Relaxed structures: Pnma NiGe(001) on Fm-3m Cu(100)

2 cells of NiGe(001) on 6 of Cu(100), with [010] along [001]; the film is strained by +4.2% and +0.7% in the plane and −3.1% along its normal. The learned potential PET-MAD placed the film on the substrate, for up to three pairs of terminations. DFT then relaxed up to 6 Å on each side of the interface, with the rest of the substrate held and the rest of the film rigid, and the same atoms of each slab alone.

The interface (42 Cu, 16 Ge and 16 Ni atoms), relaxed in r2SCAN+rVV10:
74
Lattice="2.5239 2.5239 0 -7.5718 7.5718 0 0 0 35.84" pbc="T T F"
Cu 0 2.523 6.931
Cu 2.524 2.523 6.931
Cu -2.524 5.047 6.931
Cu 0 5.047 6.931
Cu -5.048 7.57 6.931
Cu -2.524 7.571 6.931
Cu 1.261 1.261 8.649
Cu -1.263 3.784 8.649
Cu 1.261 3.784 8.649
Cu -3.787 6.308 8.649
Cu -1.263 6.308 8.649
Cu -3.787 8.832 8.649
Cu 0.001 0.001 10.427
Cu -2.523 2.525 10.427
Cu 0.001 2.525 10.427
Cu -5.047 5.049 10.427
Cu -2.523 5.049 10.427
Cu -5.047 7.573 10.427
Cu -1.262 1.262 12.181
Cu 1.262 1.262 12.181
Cu -3.786 3.786 12.181
Cu -1.262 3.786 12.181
Cu -6.31 6.31 12.181
Cu -3.786 6.31 12.181
Cu 0.036 2.486 13.95
Cu 0.013 5.034 13.894
Cu -2.551 5.074 13.889
Cu -5.062 7.585 14.004
Cu -2.57 7.617 13.952
Cu -5.027 10.073 13.985
Cu -1.282 3.804 15.585
Cu -1.286 6.332 15.584
Cu 1.283 3.762 15.699
Cu -3.79 6.311 15.755
Cu -6.301 8.822 15.856
Cu -3.8 8.845 15.852
Cu -0.098 5.143 17.265
Cu -0.109 2.628 17.41
Cu -2.455 4.976 17.496
Cu -2.366 7.411 17.452
Cu -5.047 7.565 17.657
Cu 2.475 2.568 17.759
Ge 0.86 4.18 19.124
Ge -3.394 8.434 19.237
Ni -3.438 5.953 19.49
Ni 0.618 1.898 19.637
Ni -1.394 3.909 20.005
Ni -5.227 7.743 20.412
Ge -1.286 6.324 20.508
Ge 2.505 2.535 20.842
Ge -0.257 2.772 21.775
Ge -3.95 6.465 21.815
Ni -0.135 5.174 22.279
Ni -3.857 8.896 22.416
Ni 1.774 3.264 23.012
Ni -1.972 7.01 22.978
Ge -2.104 4.618 23.538
Ge -5.889 8.404 23.56
Ge 0.613 4.423 24.621
Ge -3.172 8.209 24.621
Ni 0.489 2.028 25.176
Ni -3.297 5.814 25.176
Ni -1.384 3.898 25.829
Ni -5.17 7.684 25.829
Ge -1.242 6.28 26.281
Ge -5.028 10.066 26.281
Ge -0.219 2.731 27.516
Ge -4.005 6.517 27.516
Ni -0.06 5.099 27.936
Ni -3.846 8.885 27.936
Ni 1.895 3.143 28.471
Ni -1.891 6.928 28.471
Ge -2.113 4.626 28.941
Ge -5.899 8.412 28.941

The strained slab of Pnma NiGe(001) alone (16 Ge and 16 Ni atoms), relaxed in r2SCAN+rVV10:
32
Lattice="2.5239 2.5239 0 -7.5718 7.5718 0 0 0 23.04" pbc="T T F"
Ge 0.554 4.476 6.657
Ge -3.232 8.262 6.658
Ni 0.35 2.156 7.168
Ni -3.436 5.942 7.168
Ni -1.465 3.971 7.699
Ni -5.251 7.757 7.699
Ge 2.472 2.558 8.062
Ge -1.314 6.344 8.061
Ge -0.29 2.797 9.328
Ge -4.076 6.583 9.328
Ni -0.152 5.183 9.789
Ni -3.938 8.969 9.789
Ni 1.764 3.267 10.416
Ni -2.022 7.053 10.416
Ge -2.14 4.646 10.978
Ge -5.926 8.432 10.978
Ge 0.58 4.449 12.053
Ge -3.205 8.234 12.053
Ni 0.456 2.053 12.608
Ni -3.33 5.839 12.608
Ni -1.417 3.924 13.26
Ni -5.203 7.709 13.26
Ge 2.51 2.52 13.713
Ge -1.275 6.306 13.713
Ge -0.252 2.757 14.948
Ge -4.038 6.543 14.948
Ni -0.093 5.124 15.367
Ni -3.879 8.91 15.367
Ni 1.862 3.168 15.902
Ni -1.924 6.954 15.902
Ge -2.146 4.651 16.373
Ge -5.932 8.437 16.373
